Relaxed structures: In0.375Ga0.625As0.4375Sb0.5625/In0.5Al0.5As0.9375Sb0.0625 on InAs0.9375Sb0.0625(001)

Each layer is strained to the substrate's lattice, and an alloy is one quasirandom cell.

Bulk In0.375Ga0.625As0.4375Sb0.5625, strained in its (001) plane (7 As, 10 Ga, 6 In and 9 Sb atoms), relaxed in r2SCAN+rVV10:
32
Lattice="8.6465 0 0 0 8.6465 0 0 0 12.0452" pbc="T T T"
In 0.042 0.106 0.565
Ga 4.281 0.139 0.608
Ga 4.392 4.205 0.691
Ga 8.57 4.215 0.661
As 6.496 4.238 2.005
Sb 6.4 0.04 2.122
Sb 2.142 4.27 2.187
Sb 2.24 0.052 2.295
In 6.447 6.324 3.585
In 6.552 2.285 3.748
Ga 2.197 6.448 3.72
Ga 2.098 2.202 3.85
Sb 0.045 6.466 5.225
As 0.064 2.208 5.253
Sb 4.268 2.284 5.349
Sb 4.278 6.343 5.346
In 8.571 0.106 6.827
In 4.413 0.004 6.91
In 0.019 4.245 6.926
Ga 4.304 4.293 7.011
As 2.253 4.277 8.406
As 6.392 4.295 8.377
Sb 2.148 0.031 8.511
As 6.509 0.046 8.486
Ga 6.46 6.461 9.692
Ga 6.452 2.209 9.828
Ga 2.187 6.336 9.767
Ga 2.192 2.298 9.911
As 8.634 2.304 11.148
Sb 8.632 6.354 11.175
As 4.33 2.204 11.253
Sb 4.332 6.468 11.285

Bulk In0.5Al0.5As0.9375Sb0.0625, strained in its (001) plane (8 Al, 15 As, 8 In and 1 Sb atoms), relaxed in r2SCAN+rVV10:
32
Lattice="8.6465 0 0 0 8.6465 0 0 0 11.3203" pbc="T T T"
In 0.041 0.053 0.739
In 0.039 4.277 0.727
Al 4.291 4.342 0.659
In 4.288 8.617 0.662
As 6.364 4.307 2.032
As 2.292 4.422 2.149
As 6.47 0.019 2.153
As 2.183 8.555 2.27
In 2.21 2.201 3.623
In 6.431 2.202 3.62
In 6.448 6.448 3.587
Al 2.197 6.451 3.597
As 0.106 6.369 4.952
As 8.643 2.267 5.072
As 4.212 6.483 5.067
As 4.322 2.163 5.188
Al 4.291 4.34 6.395
Al 0.034 4.354 6.402
In 0.037 8.605 6.418
Al 4.29 8.63 6.401
As 6.468 4.42 7.637
As 6.36 8.556 7.749
As 2.179 4.309 7.753
As 2.293 0.015 7.864
In 6.446 2.199 9.14
Al 2.293 6.452 9.071
Al 6.341 6.452 9.056
Al 2.202 2.195 9.15
Sb 8.638 6.493 10.388
As 0.111 2.161 10.489
As 4.319 6.37 10.508
As 4.211 2.265 10.608

A superlattice of the two layers (10 Al, 32 As, 15 Ga, 23 In and 16 Sb atoms), relaxed in r2SCAN:
96
Lattice="8.6465 0 0 0 8.6465 0 0 0 35.0681" pbc="T T T"
In 0.065 8.609 0.645
Ga 8.629 4.344 0.702
Ga 4.262 8.638 0.744
Ga 4.341 4.328 0.793
As 6.512 4.326 2.008
Sb 6.417 8.627 2.183
Sb 2.129 4.321 2.3
Sb 2.226 0.007 2.408
In 6.554 2.31 3.696
In 6.455 6.314 3.696
Ga 2.082 2.202 3.89
Ga 2.19 6.45 3.857
As 0.035 2.216 5.263
Sb 4.284 2.293 5.341
Sb 0.038 6.468 5.329
Sb 4.284 6.344 5.432
In 4.419 0.034 6.932
In 8.56 0.134 6.866
In 0.012 4.226 6.967
Ga 4.311 4.271 7.041
As 2.255 4.265 8.421
As 6.389 4.283 8.401
Sb 2.15 0.039 8.527
As 6.503 0.054 8.51
Ga 6.456 6.458 9.695
Ga 6.45 2.207 9.836
Ga 2.187 6.331 9.772
Ga 2.191 2.3 9.923
As 8.627 2.309 11.137
As 4.334 2.211 11.241
Sb 8.625 6.347 11.171
Sb 4.337 6.466 11.286
In 0.036 0.113 12.578
Ga 4.285 0.152 12.623
Ga 4.407 4.197 12.728
Ga 8.549 4.206 12.699
Sb 6.401 0.064 14.131
As 6.493 4.207 14.072
Sb 2.142 4.254 14.178
Sb 2.239 0.063 14.28
In 6.439 6.349 15.568
Ga 2.204 6.448 15.652
Ga 2.097 2.198 15.843
In 6.543 2.249 15.837
Sb 0.068 6.486 17.145
As 0.104 2.178 17.29
Sb 4.252 6.358 17.283
Sb 4.219 2.271 17.395
In 0.046 0.046 18.839
In 0.068 4.297 18.847
In 4.293 8.606 18.924
Al 4.273 4.351 18.985
As 6.416 4.326 20.218
As 6.516 0.008 20.329
As 2.243 4.42 20.384
As 2.141 8.549 20.453
In 2.179 2.182 21.819
In 6.465 2.201 21.78
Al 2.173 6.463 21.794
In 6.477 6.455 21.78
As 0.109 6.373 23.159
As 4.217 6.488 23.22
As 4.333 2.161 23.32
As 8.636 2.264 23.274
Al 4.295 4.336 24.533
Al 4.295 8.636 24.543
Al 0.035 4.354 24.579
In 0.036 8.607 24.601
As 6.463 4.418 25.782
As 2.19 4.306 25.893
As 6.352 8.559 25.895
As 2.305 0.019 26.005
Al 2.301 6.453 27.193
Al 6.337 6.455 27.181
Al 2.208 2.195 27.281
In 6.447 2.198 27.277
Sb 8.64 6.496 28.492
As 0.116 2.157 28.611
As 4.321 6.372 28.617
As 4.211 2.261 28.727
In 0.037 4.283 30.147
Al 4.299 4.345 30.067
In 4.285 8.611 30.087
In 0.051 0.045 30.173
As 6.357 4.308 31.438
As 2.305 4.435 31.534
As 6.466 0.015 31.563
As 2.193 8.545 31.701
In 2.22 2.224 32.993
In 6.413 2.2 33.015
Al 2.208 6.427 33.005
In 6.427 6.446 32.986
As 0.097 6.35 34.307
As 0.006 2.278 34.405
As 4.214 6.468 34.489
As 4.302 2.173 34.578
